Relaxed structures from a DFT study of randomly placed Ta vacancies in TaSi2 (P6222); 12.2 per 100 lattice sites, or 37% of the Ta sites

They can include metastable forms, forms that only their symmetry keeps from distorting, and reference structures, such as a clean host or a free molecule. Many lattices were held, and may come from another functional. Learned potentials proposed many of the starting structures, and made any amorphous part.

A periodic cell (126 Si and 40 Ta atoms), relaxed in PBEsol with the lattice free:
166
Lattice="-11.6385 4.0819 0.0388 2.3403 3.9964 -12.9959 -6.9702 -12.2679 -6.5762" pbc="T T T"
Si -12.844 -5.088 -18.84
Si -15.259 -3.493 -18.735
Ta -10.463 -6.252 -18.502
Ta -5.857 -6.226 -18.412
Si -8.182 -4.813 -18.427
Si -11.996 -5.306 -16.504
Si -11.669 -2.845 -16.407
Ta -4.65 -4.287 -16.274
Si -2.292 -2.954 -16.291
Si -13.865 -1.541 -16.258
Si -9.308 -1.465 -16.269
Si -4.621 -1.442 -16.271
Si -4.911 -7.112 -16.181
Si -7.087 -5.665 -16.176
Si -7.028 -2.988 -16.25
Ta -11.6 -0.123 -16.186
Ta -6.913 -0.096 -16.229
Si -9.441 -6.089 -16.131
Si -14.853 -4.704 -14.518
Si -10.658 -4.659 -14.529
Si -10.39 -7.364 -14.272
Si -6.446 -7.208 -14.285
Ta -3.606 -6.286 -14.108
Ta -12.756 -6.138 -14.07
Si -5.933 -4.784 -14.087
Si -8.293 -3.614 -14.145
Si -3.442 -3.55 -14.115
Ta -10.522 -2.111 -14.057
Ta -5.843 -2.119 -14.076
Si -8.186 -0.765 -14.098
Si -3.556 -0.747 -14.065
Si -1.034 0.501 -14.086
Ta -12.788 1.907 -14.077
Ta -8.033 1.962 -14.144
Si -12.867 -0.873 -14
Si -10.424 0.685 -13.957
Ta -3.364 1.944 -14.049
Si -7.928 4.668 -14.035
Ta -10.376 5.983 -13.979
Si -5.72 0.647 -13.927
Si -10.401 3.202 -13.923
Si -5.705 3.135 -13.77
Si -12.823 -3.454 -13.549
Si -10.233 -8.501 -12.067
Si -12.898 -7.77 -12.053
Si -15.344 -3.937 -12.079
Si -8.109 -4.931 -11.999
Si -3.268 -4.889 -11.951
Ta -8.175 -2.169 -11.959
Ta -1.121 1.922 -11.977
Ta -5.719 -6.249 -11.95
Si -5.89 -3.549 -11.923
Ta -3.517 -2.197 -11.937
Si -10.406 -0.651 -11.869
Si -8.102 0.509 -11.901
Si -12.759 0.569 -11.857
Si -7.97 3.292 -11.932
Si -1.179 4.608 -11.85
Si -5.77 4.755 -11.939
Si -10.648 -3.339 -11.843
Si -1.212 -0.787 -11.802
Si -3.493 3.329 -11.769
Si -10.511 4.556 -11.849
Ta -8.147 6.049 -11.847
Si -5.907 -0.727 -11.726
Si -3.419 0.5 -11.739
Si 1.132 3.342 -11.747
Si -7.975 -7.581 -11.65
Si -13.333 -5.213 -11.635
Si -5.89 -8.927 -11.498
Si -9.506 -9.84 -9.985
Si -9.347 1.418 -10.019
Si -4.685 1.975 -10.014
Si -14.006 -6.842 -9.881
Si -9.392 -6.769 -9.898
Si -11.576 -5.486 -9.931
Si -11.507 2.636 -9.854
Ta -11.643 -8.183 -9.809
Si -4.536 -7.033 -9.778
Si -6.948 -5.453 -9.787
Ta -4.572 -4.234 -9.823
Ta -9.295 -4.09 -9.802
Si -11.726 -2.646 -9.813
Ta -9.189 4.013 -9.754
Si -6.858 -2.785 -9.726
Si -2.293 -2.761 -9.746
Si -13.815 -1.332 -9.727
Si -9.185 -1.332 -9.747
Si -2.194 2.13 -9.734
Si -4.718 -1.552 -9.642
Ta -11.512 0.002 -9.62
Si 0.159 1.469 -9.627
Si -6.813 5.08 -9.623
Si -9.353 6.676 -9.614
Si -7.018 2.498 -9.461
Si -16.668 -5.61 -9.301
Si -14.911 -4.732 -7.904
Si -5.502 3.61 -7.933
Si -5.912 -7.693 -7.773
Si -7.8 -0.724 -7.785
Si -0.834 3.091 -7.831
Ta -10.49 -10.196 -7.675
Si -10.408 -7.539 -7.669
Si -12.789 -3.475 -7.715
Si -3.504 -0.632 -7.738
Si -1.246 0.541 -7.74
Si -12.905 -8.813 -7.591
Si -8.213 -8.829 -7.62
Si -15.125 -7.405 -7.593
Ta -12.794 -6.169 -7.642
Ta -8.141 -6.155 -7.597
Si -5.834 -4.77 -7.64
Si -10.536 -4.734 -7.644
Si -8.015 -3.432 -7.623
Si -3.448 -3.435 -7.622
Ta -10.428 -2.043 -7.608
Ta -3.454 2.11 -7.574
Si -10.51 3.498 -7.605
Ta -15.125 -2.132 -7.54
Si -12.822 -0.649 -7.536
Si -10.17 0.678 -7.538
Ta -12.713 2.015 -7.533
Si -8.364 5.127 -7.471
Si -5.936 1.137 -7.197
Si -5.808 -0.921 -5.847
Si -8.093 0.751 -5.77
Si -8.139 3.425 -5.628
Si -10.412 4.864 -5.562
Si -5.733 -9.064 -5.499
Ta -5.78 -6.215 -5.499
Ta -10.411 -6.116 -5.461
Si -5.8 -3.388 -5.502
Ta -8.106 -2.02 -5.477
Ta -1.145 2.038 -5.491
Si -8.165 -7.566 -5.431
Si -12.748 -4.755 -5.439
Si -8.063 -4.754 -5.436
Si -3.411 -4.785 -5.426
Si -15.178 -3.639 -5.419
Si -10.495 -3.453 -5.417
Ta -12.763 -2.076 -5.437
Ta -3.494 -2.036 -5.448
Si -10.385 -0.663 -5.401
Si -12.822 0.649 -5.372
Ta -10.426 2.058 -5.361
Si -12.677 -7.482 -5.342
Si -1.21 -0.603 -5.313
Si -3.496 0.688 -5.333
Si -4.901 1.376 -3.37
Ta -4.631 -4.149 -3.252
Si -11.598 -2.819 -3.252
Si -6.926 -2.801 -3.26
Si -4.683 -1.263 -3.294
Si -9.127 -1.196 -3.251
Ta -9.281 4.074 -3.319
Si -2.318 -2.731 -3.231
Si -13.898 -1.309 -3.223
Ta -11.572 0.003 -3.205
Si -0.086 1.179 -3.232
Si -11.64 2.781 -3.202
Si -9.135 1.378 -3.136
Si -7.003 2.75 -3.075
Si -3.371 -0.618 -1.173
Si -5.775 0.576 -1.151
Si -1.113 0.647 -1.11
Si -10.397 3.382 -1.104

A periodic cell (126 Si and 40 Ta atoms), relaxed in PBEsol with the lattice free:
166
Lattice="-2.3459 4.0602 13.1045 11.7515 -3.8984 6.5042 7.1328 12.0332 0.0644" pbc="T T T"
Si 1.144 0.68 1.018
Si 3.459 4.326 1.216
Si 5.957 8.64 1.167
Si 9.529 6.707 2.83
Si 7.145 2.792 3.041
Si -0.063 1.334 3.245
Si 4.621 1.298 3.209
Si 9.446 9.465 3.246
Si 4.581 -1.312 3.328
Ta 7.009 0.024 3.271
Ta 2.303 0.067 3.297
Si 2.418 2.707 3.264
Si 4.916 6.651 3.267
Ta 7.23 8.028 3.347
Si 7.175 10.662 3.298
Si 2.454 5.214 3.356
Si 4.853 9.29 3.425
Si 7.475 5.544 3.882
Si 5.75 4.703 5.348
Ta 8.172 -1.934 5.394
Si 8.286 0.709 5.413
Ta 5.92 2.089 5.359
Si 8.209 3.502 5.392
Si 10.52 -0.674 5.477
Si 5.738 -0.59 5.45
Ta 1.162 1.964 5.486
Ta 10.611 2.074 5.465
Si 3.552 3.356 5.474
Si 12.898 3.526 5.456
Si 1.173 4.728 5.489
Si 10.622 4.738 5.519
Ta 3.562 6.142 5.541
Si 11.094 7.225 5.461
Si 15.226 7.444 5.54
Si 5.78 7.61 5.458
Si 3.52 8.842 5.547
Si 13.024 8.77 5.451
Si 6.062 12.596 5.514
Si 3.547 0.808 5.572
Si 8.336 11.307 5.554
Si 7.817 9.018 5.695
Si 8.227 4.892 7.505
Si 8.212 7.435 7.52
Si 12.961 -0.77 7.57
Si 8.31 -0.562 7.606
Si 10.573 0.609 7.624
Si 5.864 0.768 7.584
Ta 13.017 2.05 7.635
Ta 8.304 2.121 7.591
Si 1.3 3.372 7.623
Si 15.468 3.371 7.645
Si 5.961 3.49 7.575
Si 12.995 4.824 7.588
Si 13.027 7.384 7.586
Si 5.956 8.862 7.609
Si 10.63 8.917 7.618
Si 10.58 11.396 7.627
Si 10.713 3.463 7.654
Si 3.487 4.702 7.673
Ta 1.213 6.119 7.677
Ta 15.363 6.062 7.711
Ta 5.835 6.154 7.664
Ta 10.611 6.187 7.672
Si 17.825 7.516 7.663
Si 3.622 7.607 7.717
Si 15.375 8.771 7.696
Ta 13.022 10.111 7.722
Si 5.881 11.294 7.687
Ta 6.024 14.089 7.712
Si 8.206 12.363 7.791
Si 9.493 -1.286 9.689
Si 4.646 1.459 9.685
Si 9.356 9.441 9.72
Ta 7.091 0.114 9.802
Ta 11.814 0.092 9.804
Si 2.48 2.736 9.773
Si 7.081 2.83 9.767
Ta 0.058 4.01 9.762
Ta 4.759 4.096 9.81
Ta 14.19 4.059 9.801
Ta 9.446 4.175 9.772
Si 7.083 5.388 9.782
Si 9.425 6.93 9.827
Ta 11.791 8.17 9.823
Si 11.799 10.963 9.847
Si 9.512 1.458 9.889
Si 11.728 2.746 9.901
Si 2.444 5.408 9.894
Si 11.882 5.468 9.913
Si 4.661 6.761 9.934
Si 14.087 6.771 9.945
Ta 2.335 8.07 9.915
Ta 7.051 8.094 9.851
Ta 16.49 8.051 9.888
Si 14.181 9.353 9.912
Ta 4.753 12.089 9.934
Si 7.193 13.225 9.917
Si 4.714 9.414 10.092
Si 6.871 10.636 10.291
Si 8.563 11.576 11.657
Ta 8.244 6.138 11.946
Ta 10.63 10.093 11.931
Si 10.512 -0.429 11.963
Ta 5.872 2.109 11.968
Si 8.15 3.472 11.972
Si 3.441 3.631 11.987
Si 12.874 3.657 12.004
Si 1.184 4.818 12.027
Si 5.841 4.985 12.028
Ta 15.414 10.139 12.038
Si 10.667 12.782 11.953
Si 8.291 0.846 12.057
Si -1.178 3.402 12.057
Si 10.556 4.737 12.06
Si 1.198 7.242 12.079
Si 10.659 7.329 12.069
Si 5.861 7.57 12.115
Si 13.003 8.842 12.145
Si 8.243 8.89 12.102
Si 3.479 11.279 12.14
Si 13.023 11.379 12.128
Ta 8.335 14.137 12.058
Si 15.733 7.293 12.24
Si 3.514 8.618 12.249
Si 5.955 12.871 12.221
Si 10.53 0.929 14.05
Si 12.553 7.252 13.985
Si 6.607 9.04 13.953
Si 5.669 11.267 14.01
Ta 3.555 2.152 14.149
Si 5.94 3.624 14.13
Si 3.558 4.901 14.119
Si 10.751 11.458 14.131
Si 8.271 -0.461 14.198
Si 5.825 0.64 14.209
Si 1.201 3.534 14.208
Si 10.627 3.557 14.184
Si 8.201 4.81 14.19
Si 12.98 4.925 14.198
Si 8.511 7.421 14.195
Si 10.571 8.73 14.165
Si 15.392 8.786 14.212
Si 8.252 12.713 14.161
Si 3.239 7.284 14.298
Si 7.129 2.776 16.257
Si 6.967 5.464 16.306
Si 11.687 5.47 16.273
Si 14.181 6.814 16.256
Si 14.09 9.492 16.285
Si 11.856 10.764 16.286
Ta 9.455 12.135 16.323
Si 11.669 2.784 16.437
Ta 9.363 4.14 16.389
Si 9.523 6.776 16.355
Ta 7.173 8.119 16.366
Ta 11.829 8.132 16.391
Si 16.572 10.907 16.4
Si 11.829 13.409 16.383
Si 9.452 1.488 16.454
Si 9.507 9.509 16.541
Ta 14.207 12.145 16.517
Ta 15.312 10.169 18.548
Si 10.652 4.664 18.556
Ta 12.91 6.078 18.552
Si 13.047 8.752 18.581
Si 8.207 0.9 18.662

A periodic cell (126 Si and 40 Ta atoms), relaxed in PBEsol with the lattice free:
166
Lattice="-4.6284 0.0223 12.9146 11.8393 -4.0531 6.5495 7.0426 12.0728 0.0587" pbc="T T T"
Si 3.577 4.765 0.878
Si 1.303 0.761 1.008
Si 5.871 8.823 1.017
Ta 8.259 10.098 1.168
Ta 2.354 -0.021 3.229
Si 4.717 1.469 3.164
Si 2.16 2.524 3.175
Si 4.763 -1.215 3.253
Si 7.051 2.657 3.347
Si 7.017 5.235 3.302
Si 4.678 6.677 3.305
Si 9.418 6.738 3.322
Ta 7.051 8.036 3.308
Ta 11.785 8.049 3.349
Si 4.67 9.251 3.26
Si 9.386 9.304 3.348
Si 7.01 10.867 3.268
Si 2.364 5.167 3.418
Si 0.002 1.367 3.548
Si 3.868 3.29 4.782
Ta 8.33 -1.983 5.359
Si 3.14 1.06 5.438
Si 5.944 4.445 5.397
Ta 5.822 10.072 5.425
Ta 10.592 10.128 5.448
Si 1.141 -0.769 5.479
Si 5.945 -0.747 5.504
Si -1.286 0.745 5.532
Si 8.366 0.695 5.492
Si 8.244 3.322 5.519
Si 10.668 4.559 5.527
Ta 8.199 6.028 5.507
Ta 12.924 6.047 5.517
Si 5.789 7.345 5.453
Si 10.541 7.396 5.525
Si 15.246 7.361 5.458
Si 3.567 8.608 5.467
Si 10.694 -0.754 5.593
Si 13.014 3.315 5.581
Si 0.942 4.888 5.557
Ta 3.57 5.835 5.552
Si 8.215 8.782 5.63
Si 13 8.81 5.59
Si 1.337 0.828 7.333
Si 0.616 3.131 7.259
Si 3.621 -0.332 7.395
Si 6.099 0.747 7.352
Si 8.333 -0.706 7.605
Si 13.247 -0.646 7.571
Si 10.643 0.69 7.556
Si 10.702 3.232 7.622
Si 15.379 3.216 7.603
Ta 5.903 5.913 7.564
Si 17.698 7.317 7.557
Si 15.339 8.682 7.61
Ta 3.637 10.012 7.645
Si 6.114 11.453 7.585
Si 8.221 4.623 7.674
Si 12.897 4.679 7.711
Ta 10.582 6.047 7.734
Ta 15.284 6.009 7.685
Si 3.547 7.341 7.714
Si 13.03 7.508 7.693
Si 6.047 8.671 7.659
Si 10.396 8.757 7.657
Ta 8.323 1.992 7.787
Ta 13.045 1.959 7.807
Si 8.213 7.423 7.817
Si 5.957 3.282 7.936
Si 3.667 4.441 7.871
Si 4.803 1.226 9.266
Si 2.519 2.818 9.306
Si 7.038 -2.659 9.611
Si 9.598 -1.44 9.633
Ta 2.463 0.136 9.636
Si 0.024 1.323 9.559
Ta 0.143 4.064 9.637
Si 2.365 5.693 9.614
Si 7.25 10.588 9.632
Ta -2.257 -0.083 9.706
Ta 7.167 0.018 9.801
Ta 11.839 -0.044 9.786
Ta 14.152 3.935 9.844
Ta 9.476 4.044 9.823
Si 4.879 6.735 9.771
Ta 11.723 8.045 9.819
Si 4.829 9.223 9.772
Si 4.809 -1.34 9.922
Si 7.124 5.359 9.865
Si 14.058 6.642 9.934
Ta 16.481 7.972 9.854
Si 9.583 1.317 9.98
Si 11.777 2.643 10.044
Si 11.832 5.353 9.993
Si 9.667 9.615 10
Si 7.017 2.69 10.074
Si 9.319 6.794 10.11
Si 8.127 8.577 11.61
Ta 1.426 2.059 11.686
Si 5.821 4.558 11.744
Si 1.252 -0.635 11.784
Si -1.063 3.327 11.849
Si 3.597 3.471 11.776
Si 1.376 4.72 11.789
Si 1.275 7.469 11.755
Si 3.46 8.753 11.842
Ta 8.287 -2.034 11.883
Si 3.73 0.568 11.851
Si -1.026 0.809 11.895
Ta 3.637 6.097 11.925
Si 5.956 7.457 11.884
Si 13.053 8.739 11.894
Ta 5.943 10.134 11.905
Si 3.516 11.45 11.911
Si 10.652 -0.762 12.002
Si 5.954 -0.539 12.017
Si 8.64 3.029 11.984
Si 15.242 7.341 12.008
Si 8.442 0.534 12.08
Si 13.154 3.25 12.199
Si 10.095 5.03 12.171
Si 11.235 7.084 12.214
Si 3.612 -0.813 13.916
Si 1.264 0.693 13.919
Si 6.107 3.252 13.912
Si 10.673 8.734 13.949
Si -1.003 -0.538 13.994
Si 10.883 0.987 13.998
Ta 3.663 1.979 14.013
Si 10.663 3.516 13.983
Si 3.541 4.632 14.029
Si 8.34 4.754 14.015
Ta 5.952 5.984 14.039
Ta 1.293 6.081 14.02
Si 13.087 7.208 13.97
Si 8.265 7.343 13.964
Ta 8.283 10.018 14.013
Si 8.375 -3.407 14.091
Ta 6.022 -2.083 14.057
Si 1.163 3.371 14.059
Si 3.67 7.454 14.06
Si 5.919 8.708 14.073
Ta 8.414 1.975 14.241
Si 13.232 4.579 14.237
Si 8.24 -0.666 14.304
Si 6.091 0.646 14.289
Si 11.641 5.508 15.755
Si 9.741 -1.439 16.019
Si 4.897 -1.137 16.149
Ta 2.48 0.054 16.145
Si 9.533 6.746 16.124
Si 7.228 -2.82 16.206
Si 11.906 2.716 16.184
Ta 4.814 4.016 16.18
Si 7.156 5.287 16.246
Ta 11.898 8.066 16.231
Si 9.523 9.321 16.2
Si 4.843 1.394 16.331
Ta 9.526 4.076 16.272
Si 7.132 2.657 16.412
Si 14.173 6.677 16.39
Si 9.785 1.438 16.496
Ta 8.43 -1.982 18.282
Si 8.222 0.725 18.324
Si 10.827 4.649 18.411
Si 6.034 -3.228 18.498
